Relaxed surfaces of MgGeGa2N4 (Pmn21)

Miller indices refer to the conventional cell with roughly a = 6.5 Å, b = 5.5 Å, c = 5.2 Å. A slab's termination, or an adsorbate's site, needn't be the most stable one. Unless it was free, the lattice is the bulk crystal's, which may come from another functional.

A (110) slab (12 Ga, 6 Ge, 6 Mg and 24 N atoms), relaxed in r2SCAN:
48
Lattice="5.1788 0 0 0 8.4997 0 0 0 26.1834" pbc="T T F"
Mg 5.141 7.824 7.185
N 3.148 7.938 7.205
N 0.666 6.008 7.565
Ga 2.473 6.285 7.729
N 3.252 2.326 8.291
Ge 2.623 0.61 8.505
Ga 5.076 2.32 8.516
N 0.737 0.647 8.59
N 3.322 5.328 9.14
Ge 0.007 5.406 9.138
N 0.655 3.692 9.531
Ga 2.595 3.595 9.562
N 3.226 0.035 10.213
Ga 5.174 8.396 10.294
N 0.523 6.536 10.578
Mg 2.627 6.607 10.661
Mg 0.033 3 11.407
N 3.112 3.038 11.413
N 0.642 1.051 11.729
Ga 2.597 1.151 11.658
Ga 0.005 5.986 12.386
N 3.238 5.899 12.489
Ge 2.591 4.189 12.796
N 0.728 4.251 12.87
N 3.317 0.419 13.314
Ge 0.002 0.48 13.387
N 0.648 7.27 13.695
Ga 2.594 7.183 13.798
Ga 0.008 3.519 14.525
N 3.231 3.619 14.454
N 0.523 1.632 14.77
Mg 2.622 1.669 14.776
Mg 0.038 6.562 15.522
N 3.112 6.633 15.605
Ga 2.585 4.774 15.889
N 0.637 4.634 15.971
Ga 0.006 1.075 16.621
N 3.244 0.977 16.653
N 0.733 7.841 17.043
Ge 2.596 7.763 17.045
N 3.327 4.023 17.594
Ga 2.487 2.349 17.668
Ge 0.033 4.06 17.678
N 0.663 2.343 17.892
Ga 5.062 6.884 18.454
N 3.255 7.161 18.618
N 0.558 5.231 18.978
Mg 2.552 5.345 18.998

A (010) slab (8 Ga, 4 Ge, 4 Mg and 16 N atoms), relaxed in r2SCAN:
32
Lattice="5.1788 0 0 0 6.4747 0 0 0 23.515" pbc="T T F"
N 0.663 1.703 7.215
N 0.663 4.772 7.215
Ga 2.453 1.641 7.455
Ga 2.453 4.834 7.455
N 3.354 3.237 7.925
Mg 0.024 0 8.019
Ge 0.056 3.237 7.951
N 3.148 0 8.172
N 0.518 3.237 9.835
Ge 2.581 0 10.015
Mg 2.621 3.237 9.962
N 0.727 0 10.053
N 3.24 1.505 10.85
Ga 0.015 1.634 10.809
Ga 0.015 4.841 10.809
N 3.24 4.97 10.85
Ga 2.604 1.603 12.706
N 0.651 1.733 12.665
N 0.651 4.742 12.665
Ga 2.604 4.871 12.706
N 3.316 3.237 13.462
Ge 5.17 3.237 13.5
Mg 0.032 0 13.553
N 3.108 0 13.68
N 0.559 3.237 15.343
Mg 2.613 3.237 15.496
N 0.764 0 15.59
Ge 2.645 0 15.564
Ga 5.042 1.596 16.06
Ga 5.042 4.879 16.06
N 3.253 1.534 16.301
N 3.253 4.94 16.301

A (230) slab (28 Ga, 14 Ge, 14 Mg and 56 N atoms), relaxed in r2SCAN:
112
Lattice="5.1788 0 0 0 22.3291 0 0 0 27.0928" pbc="T T F"
N 0.679 3.274 7.184
Mg 5.151 5.119 7.18
N 3.161 5.229 7.223
Ga 2.478 3.507 7.389
Ge 0.052 2.296 8.578
N 3.353 2.271 8.572
N 0.663 0.595 8.72
Ge 2.627 6.14 8.712
N 0.744 6.163 8.802
N 3.257 7.867 8.838
N 0.668 11.597 8.839
Mg 5.143 13.447 8.79
N 3.149 13.556 8.839
Ga 2.454 0.67 8.961
Ga 5.08 7.814 9.058
Ga 2.476 11.834 9.051
N 0.521 3.218 10.231
Mg 2.634 3.296 10.336
Ga 0.004 5.085 10.324
N 3.233 5.257 10.279
Ga 2.599 8.856 10.337
N 0.659 8.96 10.328
N 3.325 10.642 10.265
Ge 0.009 10.714 10.274
Ge 2.623 14.464 10.332
Mg 0.02 21.844 10.261
N 0.736 14.487 10.422
N 3.248 16.197 10.412
N 0.649 19.945 10.418
N 3.14 21.91 10.405
Ga 5.071 16.145 10.627
Ga 2.447 20.138 10.592
N 3.325 18.992 11.8
Ga 0.02 2.303 11.878
Ga 2.6 6.062 11.913
N 0.524 11.557 11.903
N 3.225 13.595 11.911
Ga 2.591 17.194 11.901
N 0.651 17.303 11.882
Ge 0.012 19.062 11.852
N 0.721 0.492 12.046
Ge 2.577 0.481 12.014
N 3.24 2.2 11.98
N 0.646 5.947 11.963
Mg 0.037 7.919 12.031
N 3.116 7.961 12.046
Mg 2.63 11.61 12.001
Ga 5.173 13.434 11.956
N 0.649 3.311 13.431
N 3.321 5.008 13.386
Ga 2.594 3.217 13.521
Ge 0.007 5.053 13.468
N 0.512 19.877 13.486
Mg 2.618 19.926 13.519
Ga 0.016 21.792 13.54
N 3.231 21.904 13.5
Ge 2.596 8.828 13.625
Ga 0.005 10.663 13.572
N 0.641 14.306 13.593
Ga 2.606 14.418 13.552
Mg 0.029 16.284 13.574
N 3.102 16.333 13.607
N 0.732 8.873 13.706
N 3.238 10.569 13.662
N 0.527 5.92 15.047
N 3.31 13.389 15.047
Ga 2.583 0.447 15.137
Mg 0.04 2.271 15.092
Mg 2.626 5.961 15.062
N 3.235 7.933 15.13
N 0.65 11.68 15.113
Ge 5.166 13.4 15.079
N 0.636 0.285 15.182
N 3.113 2.323 15.189
Ga 0.01 7.818 15.18
Ga 2.61 11.578 15.214
Ge 2.601 17.148 15.24
N 3.241 18.906 15.211
Ga 0.002 19.016 15.192
N 0.735 17.218 15.292
Ga 5.036 16.072 16.5
Ga 2.482 20.065 16.466
N 0.551 14.3 16.688
N 3.239 16.265 16.675
N 0.658 20.013 16.681
N 3.325 21.723 16.671
N 0.735 3.239 16.828
Ge 2.598 3.167 16.819
N 3.248 4.921 16.765
Ga 0.01 5.025 16.756
N 0.644 8.624 16.814
Ga 2.593 8.795 16.769
Mg 0.045 10.585 16.757
Mg 2.609 14.366 16.832
Ge 0.033 21.745 16.761
N 3.111 10.662 16.862
Ga 5.065 2.047 18.042
Ga 2.491 6.067 18.034
Ga 5.044 13.211 18.132
N 0.559 0.324 18.254
Mg 2.553 0.433 18.303
N 3.258 2.284 18.253
N 0.667 6.013 18.255
N 3.333 7.718 18.29
Ge 0.038 7.74 18.381
N 3.253 13.286 18.373
N 0.763 11.61 18.521
Ge 2.642 11.585 18.515
Ga 5.067 10.374 19.704
N 0.571 8.652 19.869
Mg 2.562 8.762 19.913
N 3.268 10.606 19.909

A (100) slab (8 Ga, 4 Ge, 4 Mg and 16 N atoms), relaxed in r2SCAN with the first 16 atoms held:
32
Lattice="5.1788 0 0 0 5.5067 0 0 0 25.7649" pbc="T T F"
N 3.227 1.844 10.397
Ga 5.176 1.831 10.518
Ga 2.586 3.676 10.505
N 0.638 3.663 10.626
N 0.519 0.828 12.13
Mg 2.617 0.904 12.13
N 3.307 4.457 12.13
Ge 5.172 4.539 12.13
N 0.638 3.663 13.635
Ga 5.176 1.831 13.742
Ga 2.586 3.676 13.756
N 3.227 1.844 13.863
N 0.718 1.05 15.368
Ge 2.582 0.968 15.368
Mg 0.028 4.603 15.368
N 3.109 4.678 15.368
N 0.656 3.696 7.12
N 3.268 1.855 7.395
Ga 5.108 2.064 7.476
Ga 2.43 3.542 7.475
Mg 0.028 4.632 8.82
N 0.733 1.039 8.893
Ge 2.596 0.96 8.867
N 3.127 4.682 8.884
N 3.225 1.843 16.889
Ga 5.173 1.835 17.021
Ga 2.605 3.675 17.013
N 0.663 3.643 17.133
Ge 5.036 4.755 18.337
N 0.551 0.86 18.595
Mg 2.556 0.859 18.588
N 3.312 4.496 18.585

A (120) slab (20 Ga, 10 Ge, 10 Mg and 40 N atoms), relaxed in r2SCAN:
80
Lattice="5.1788 0 0 0 14.0716 0 0 0 27.8303" pbc="T T F"
N 0.677 3.71 7.177
Ga 2.476 3.916 7.405
Mg 5.15 5.544 7.378
N 3.159 5.647 7.439
N 0.661 0.871 8.409
Ge 0.05 2.576 8.448
N 3.351 2.551 8.438
Ga 2.454 0.912 8.652
Ge 2.624 6.388 9.018
N 0.74 6.402 9.11
N 3.252 8.093 9.346
Ga 5.077 8.011 9.557
N 0.65 11.785 9.789
Mg 0.019 13.688 9.814
Ga 2.447 11.953 9.997
N 3.138 13.74 9.965
N 0.52 3.313 10.193
Mg 2.632 3.376 10.303
Ga 0.001 5.155 10.497
N 3.231 5.333 10.474
Ga 2.593 8.893 10.95
N 0.653 8.997 10.956
Ge 0.012 10.748 11.118
N 3.323 10.69 11.082
N 0.722 0.401 11.701
Ge 2.579 0.39 11.66
Ga 0.017 2.216 11.723
N 3.239 2.105 11.811
N 0.644 5.823 12.225
Ga 2.597 5.942 12.188
Mg 0.033 7.769 12.526
N 3.114 7.814 12.542
N 0.519 11.396 12.824
Mg 2.621 11.428 12.928
N 3.234 13.403 13.031
Ga 0.011 13.282 13.056
N 0.647 3.039 13.382
Ga 2.592 2.932 13.457
N 3.318 4.728 13.532
Ge 0.003 4.762 13.616
Ge 2.593 8.485 14.214
N 0.729 8.519 14.299
N 3.237 10.208 14.449
Ga 0.003 10.316 14.373
N 0.645 13.916 14.8
Ga 2.601 14.037 14.774
Mg 0.032 1.819 14.903
N 3.108 1.851 15.007
N 0.525 5.434 15.289
Mg 2.623 5.479 15.304
Ga 0.008 7.306 15.642
N 3.233 7.425 15.605
N 0.649 11.142 16.019
Ga 2.607 11.031 16.107
N 3.311 12.846 16.13
Ge 5.168 12.858 16.17
Ge 2.601 2.5 16.713
N 0.734 2.557 16.748
N 3.242 4.25 16.875
Ga 0.004 4.354 16.88
Ga 2.591 8.092 17.333
N 0.642 7.915 17.357
Mg 0.043 9.872 17.527
N 3.109 9.934 17.637
Ga 5.037 1.294 17.833
N 0.548 13.579 17.865
N 3.239 1.463 18.041
Mg 2.608 13.632 18.016
Ga 2.487 5.237 18.274
N 0.662 5.155 18.485
N 3.33 6.845 18.721
Ge 0.035 6.859 18.812
Ga 5.044 12.335 19.178
N 0.761 10.697 19.392
Ge 2.64 10.671 19.382
N 3.251 12.376 19.421
N 0.57 7.6 20.391
Ga 5.066 9.332 20.425
Mg 2.56 7.704 20.452
N 3.266 9.537 20.653

A (210) slab (16 Ga, 8 Ge, 8 Mg and 32 N atoms), relaxed in r2SCAN:
64
Lattice="5.1788 0 0 0 12.7757 0 0 0 23.8108" pbc="T T F"
N 3.243 12.149 7.132
Mg 5.156 2.463 7.33
N 3.16 2.557 7.338
N 3.292 8.755 7.252
N 3.242 5.607 7.384
Ga 4.99 12.051 7.519
Ga 5.055 5.66 7.584
Ge 4.992 8.834 7.554
Mg 2.597 10.495 8.02
Ga 2.644 0.886 8.072
Ga 2.61 7.233 8.128
N 0.672 7.307 8.056
N 0.559 10.373 8.146
Ge 2.633 4.049 8.173
N 0.746 4.148 8.244
N 0.685 0.796 8.27
N 3.332 0.741 9.99
Ge 0.002 0.816 10.032
N 3.237 4.116 9.972
Ga 5.173 4.004 10.089
Mg 0.032 7.241 10.131
N 3.111 7.305 10.085
N 3.233 10.383 10.107
Ga 5.17 10.448 10.106
N 0.55 2.353 10.941
Mg 2.641 2.406 10.947
N 0.664 12.07 10.874
Ga 2.601 5.626 10.961
N 0.731 8.931 11.033
Ge 2.599 8.872 10.968
Ga 2.615 12.025 10.951
N 0.649 5.544 11.084
N 3.239 8.873 12.726
Ge 0.01 5.545 12.843
N 3.32 5.485 12.778
Ga 0.011 8.791 12.849
N 3.254 2.347 12.937
Ga 0.026 2.391 12.86
Mg 0.052 12.011 12.864
N 3.139 12.063 12.87
N 0.644 4.034 13.704
Ga 2.581 3.969 13.704
N 0.522 7.111 13.726
Mg 2.621 7.176 13.68
Ga 2.583 10.412 13.722
Ge 2.592 0.824 13.779
N 0.743 0.899 13.821
N 0.647 10.3 13.838
N 3.274 0.845 15.541
N 3.335 10.268 15.566
Ge 0.044 10.368 15.638
Ga 0.055 0.754 15.739
N 3.148 4.043 15.665
Ga 0.021 7.184 15.683
Mg 0.008 3.922 15.791
N 3.261 7.109 15.755
Ga 2.466 8.756 16.227
Ga 2.4 2.365 16.292
Ge 2.402 5.583 16.257
N 0.652 8.809 16.427
N 0.571 11.859 16.473
Mg 2.566 11.953 16.481
N 0.703 5.661 16.559
N 0.654 2.267 16.678
